Relaxed structures: Pm-3m LaAlO3(110) on Pnma YFeO3(100)

2 cells of LaAlO3(110) on 1 of YFeO3(100), with [1-10] along [001]; the film is strained by +0.2% and −1.6% in the plane and +0.4% along its normal. The learned potential PET-MAD placed the film on the substrate, for up to three pairs of terminations. DFT then relaxed up to 6 Å on each side of the interface, with the rest of the substrate held and the rest of the film rigid, and the same atoms of each slab alone.

The interface (14 Al, 16 Fe, 14 La, 90 O and 16 Y atoms), relaxed in r2SCAN+rVV10:
150
Lattice="5.2531 0 0 0 7.5678 0 0 0 53.76" pbc="T T F"
O 4.383 0.147 6.844
O 4.384 3.639 6.843
O 2.104 1.893 7.458
Y 5.132 5.677 7.467
Fe 2.768 0.129 7.814
Fe 2.768 3.657 7.814
O 2.956 5.675 7.789
Y 5.227 1.895 7.942
O 1.089 4.178 8.786
O 1.091 7.174 8.785
O 3.648 0.385 9.491
O 3.651 3.394 9.489
Y 2.499 5.676 10.082
O 0.587 1.892 10.24
Fe 0.037 0.031 10.467
Fe 0.037 3.754 10.468
O 4.733 5.676 10.587
Y 2.74 1.891 10.882
O 1.603 4.21 11.592
O 1.602 7.141 11.592
O 4.244 0.429 12.157
O 4.244 3.355 12.157
Y 0.099 5.676 12.858
O 2.045 1.892 13.033
Fe 2.627 0 13.25
Fe 2.627 3.784 13.25
O 3.208 5.676 13.467
Y 5.154 1.892 13.642
O 1.009 4.213 14.343
O 1.009 7.139 14.343
O 3.636 0.429 14.951
O 3.636 3.355 14.951
Y 2.527 5.676 15.652
O 0.582 1.892 15.827
Fe 0 0 16.044
Fe 0 3.784 16.044
O 4.672 5.676 16.261
Y 2.726 1.892 16.436
O 1.617 4.213 17.137
O 1.617 7.139 17.137
O 4.244 0.429 17.746
O 4.244 3.355 17.746
Y 0.099 5.676 18.446
O 2.045 1.892 18.621
Fe 2.627 0 18.838
Fe 2.627 3.784 18.838
O 3.208 5.676 19.055
Y 5.154 1.892 19.231
O 1.009 4.213 19.931
O 1.009 7.139 19.931
O 3.636 0.429 20.54
O 3.636 3.355 20.54
Y 2.527 5.676 21.24
O 0.582 1.892 21.415
Fe 0 0 21.633
Fe 0 3.784 21.633
O 4.672 5.676 21.85
Y 2.726 1.892 22.025
O 1.617 4.213 22.725
O 1.617 7.139 22.725
O 4.248 0.428 23.31
O 4.248 3.356 23.31
Y 0.103 5.676 24.028
O 2.043 1.892 24.2
Fe 2.637 3.8 24.403
Fe 2.637 7.553 24.403
O 3.219 5.676 24.669
Y 5.156 1.893 24.776
O 1.038 4.22 25.498
O 1.039 7.133 25.498
O 3.654 0.449 26.032
O 3.654 3.337 26.032
Y 2.535 5.677 26.893
O 0.536 1.893 27.021
Fe 5.239 3.821 27.12
Fe 5.239 7.533 27.12
O 4.728 5.677 27.316
Y 2.716 1.893 27.497
O 1.586 4.079 28.329
O 1.586 7.275 28.329
O 4.107 0.31 28.696
O 4.107 3.476 28.696
O 2.422 1.893 29.832
La 0.081 5.677 29.789
Al 2.701 3.825 29.866
O 2.928 5.677 29.947
Al 2.701 7.53 29.866
La 0.039 1.893 29.999
O 1.302 3.914 31.122
O 1.302 7.441 31.122
O 3.917 0.137 31.296
O 3.917 3.65 31.296
La 2.679 5.678 32.536
O 0.173 1.894 32.56
La 2.686 1.894 32.587
Al 0.045 3.802 32.551
O 5.199 5.678 32.552
Al 0.045 7.553 32.551
O 4.027 0.046 33.927
O 4.027 3.741 33.927
O 1.395 3.831 33.855
O 1.395 7.524 33.855
Al 2.682 0.002 35.233
La 0.054 1.893 35.234
O 2.679 1.894 35.234
Al 2.682 3.785 35.233
La 0.054 5.677 35.234
O 2.679 5.678 35.234
O 1.369 0.002 36.573
O 3.995 0.001 36.574
O 1.369 3.786 36.573
O 3.995 3.785 36.574
Al 0.055 0.002 37.912
O 0.053 1.894 37.913
La 2.68 1.893 37.912
Al 0.055 3.785 37.912
O 0.053 5.678 37.913
La 2.68 5.677 37.912
O 1.368 0.001 39.252
O 3.995 0.002 39.252
O 1.368 3.785 39.252
O 3.995 3.786 39.252
Al 2.682 0.002 40.591
La 0.054 1.893 40.591
O 2.679 1.894 40.592
Al 2.682 3.785 40.591
La 0.054 5.677 40.591
O 2.679 5.678 40.592
O 1.309 0 41.861
O 1.309 3.784 41.861
O 3.948 0.001 41.977
O 3.948 3.785 41.977
La 2.702 1.897 43.244
La 2.702 5.681 43.244
Al 0.051 0.001 43.273
O 0.038 1.893 43.269
Al 0.051 3.785 43.273
O 0.038 5.677 43.269
O 1.479 0 44.435
O 1.479 3.784 44.435
O 4.058 0.001 44.749
O 4.058 3.785 44.749
Al 2.542 0.003 45.886
Al 2.542 3.787 45.886
La 0.126 1.897 46.002
La 0.126 5.681 46.002
O 2.828 1.894 46.062
O 2.828 5.678 46.062
O 1.062 0.002 46.973
O 1.062 3.785 46.973

The strained slab of Pm-3m LaAlO3(110) alone (14 Al, 14 La and 42 O atoms), relaxed in r2SCAN+rVV10:
70
Lattice="5.2531 0 0 0 7.5678 0 0 0 32" pbc="T T F"
O 1.075 0.001 6.936
O 1.075 3.785 6.935
La 0.113 1.893 7.871
O 2.825 1.894 7.855
La 0.113 5.677 7.872
O 2.826 5.677 7.854
Al 2.54 0.001 8.023
Al 2.54 3.786 8.023
O 4.07 0.002 9.134
O 4.07 3.785 9.135
O 1.491 0 9.477
O 1.49 3.787 9.476
Al 0.054 0.001 10.628
O 0.037 1.893 10.626
Al 0.053 3.785 10.628
O 0.035 5.677 10.628
La 2.703 1.893 10.656
La 2.703 5.677 10.657
O 3.94 0.002 11.917
O 3.94 3.784 11.918
O 1.302 0.001 12.049
O 1.302 3.786 12.049
Al 2.683 0.001 13.321
La 0.055 1.893 13.321
O 2.681 1.893 13.322
Al 2.683 3.785 13.321
La 0.055 5.677 13.321
O 2.681 5.677 13.322
O 1.37 0.001 14.66
O 3.996 0.001 14.661
O 1.37 3.785 14.66
O 3.996 3.785 14.661
Al 0.056 0.001 16
O 0.054 1.893 16
La 2.682 1.893 16
Al 0.056 3.785 16
O 0.054 5.677 16
La 2.682 5.677 16
O 1.37 0.001 17.34
O 3.997 0.001 17.339
O 1.37 3.785 17.34
O 3.997 3.785 17.339
Al 2.683 0.001 18.678
La 0.055 1.893 18.679
O 2.681 1.893 18.679
Al 2.683 3.785 18.678
La 0.055 5.677 18.679
O 2.681 5.677 18.679
O 1.31 0 19.949
O 1.31 3.784 19.949
O 3.95 0.001 20.064
O 3.95 3.785 20.064
La 2.703 1.896 21.331
La 2.703 5.68 21.331
Al 0.052 0.001 21.361
O 0.039 1.893 21.357
Al 0.052 3.785 21.361
O 0.039 5.676 21.357
O 1.48 -0.001 22.522
O 1.48 3.783 22.522
O 4.06 0.001 22.837
O 4.06 3.785 22.837
Al 2.543 0.003 23.973
Al 2.543 3.786 23.973
La 0.127 1.897 24.09
O 2.829 1.894 24.15
La 0.127 5.681 24.09
O 2.829 5.678 24.15
O 1.063 0.001 25.06
O 1.063 3.785 25.06
